Trigonal AlFeB2O6 from first principles

AlFeB2O6 was derived from InFeB2O6 (R-3; itself a constructed crystal) by replacing In by Y, then replacing Y by Al.

How was it computed?
Structure relaxed by HSE06 in our DFT code. Also run on that structure: PBEsol+U (VASP; U = 4.3 eV on Fe d). Relaxed separately: r2SCAN (our DFT code).

Computing times, on virtual CPUs of a shared AMD EPYC server
Method | k-points | One run
HSE06 (our DFT code) | 7×7×7 | 53 s on 6 CPUs
r2SCAN (our DFT code) | 7×7×7 | 58 s on 1 CPU
PBEsol+U (VASP) | 7×7×7 | not given
r2SCAN+rVV10 (our DFT code) | 7×7×7 | 32 s on 1 CPU
r2SCAN-L (VASP) | 7×7×7 | not given
HISS (our DFT code) | 4×4×4 | 73 s on 1 CPU
PBEsol+DMFT (w2dynamics) | 10×10×10 | not given
One run is the wall time to compute the 10-atom cell from scratch, at fixed geometry with those k-points, plus any analysis of its bands, orbitals and charges, which differs between methods. Semilocal runs correct the energies, forces and stresses of HISS (our DFT code) for a coarse k-mesh, and a single run's time leaves them out. DMFT's k-points and times are for primitive cells, which can have fewer atoms, and one run covers its bands and all the iterations of its loop.

Bulk AlFeB2O6 was computed with parallel spins. At its relaxed geometry under PBEsol, the lower of two antiparallel starts ends about 20 meV per magnetic atom lower, so the moment, gap and stability given are not the ground state's.

Where are the atoms?
The crystal is trigonal (R-3). Its primitive cell in POSCAR format:
AlFeB2O6
1.0
2.2698 -4.7232 -1.3105
0 -4.7232 2.621
-2.2698 -4.7232 -1.3105
B O Fe Al
2 6 1 1
Direct
0.7538 0.7538 0.7538
0.2462 0.2462 0.2462
0.5427 0.938 0.2599
0.4573 0.062 0.7401
0.938 0.2599 0.5427
0.062 0.7401 0.4573
0.2599 0.5427 0.938
0.7401 0.4573 0.062
0 0 0
0.5 0.5 0.5

What does the calculation predict?
Property | Method and value
Band gap (eV) | HSE06 gives 3.72, r2SCAN gives 1.84, PBEsol+U gives 2.21
Formation energy (eV/atom) | HSE06 gives −2.471, r2SCAN gives −2.526
Spin moment per atom (μB) | HSE06 gives 0.50, r2SCAN gives 0.50, PBEsol+U gives 0.50
Volume per atom (Å³) | HSE06 gives 8.43, r2SCAN gives 8.45

PBEsol+SOC in the program VASP disagrees on the band gap, giving 0.70 eV. The hybrid HISS in our DFT code disagrees on the band gap, giving 4.79 eV. Dynamical mean-field theory (PBEsol+DMFT in w2dynamics; U = 7.2 eV and J = 0.82 eV on Fe d; a static U of 8 eV on O p) describes the paramagnet at 600 K. Such results depend on U and J, and a gap is typically 0.6 eV off. The paramagnet is an insulator, whose states are 42% Fe d just below the gap and 96% just above. It has a gap of about 5.0 eV and unscreened d moments of up to 4.7 μB.

What is known of its stability?
At 0 K, HSE06 finds no imaginary vibration at the zone centre.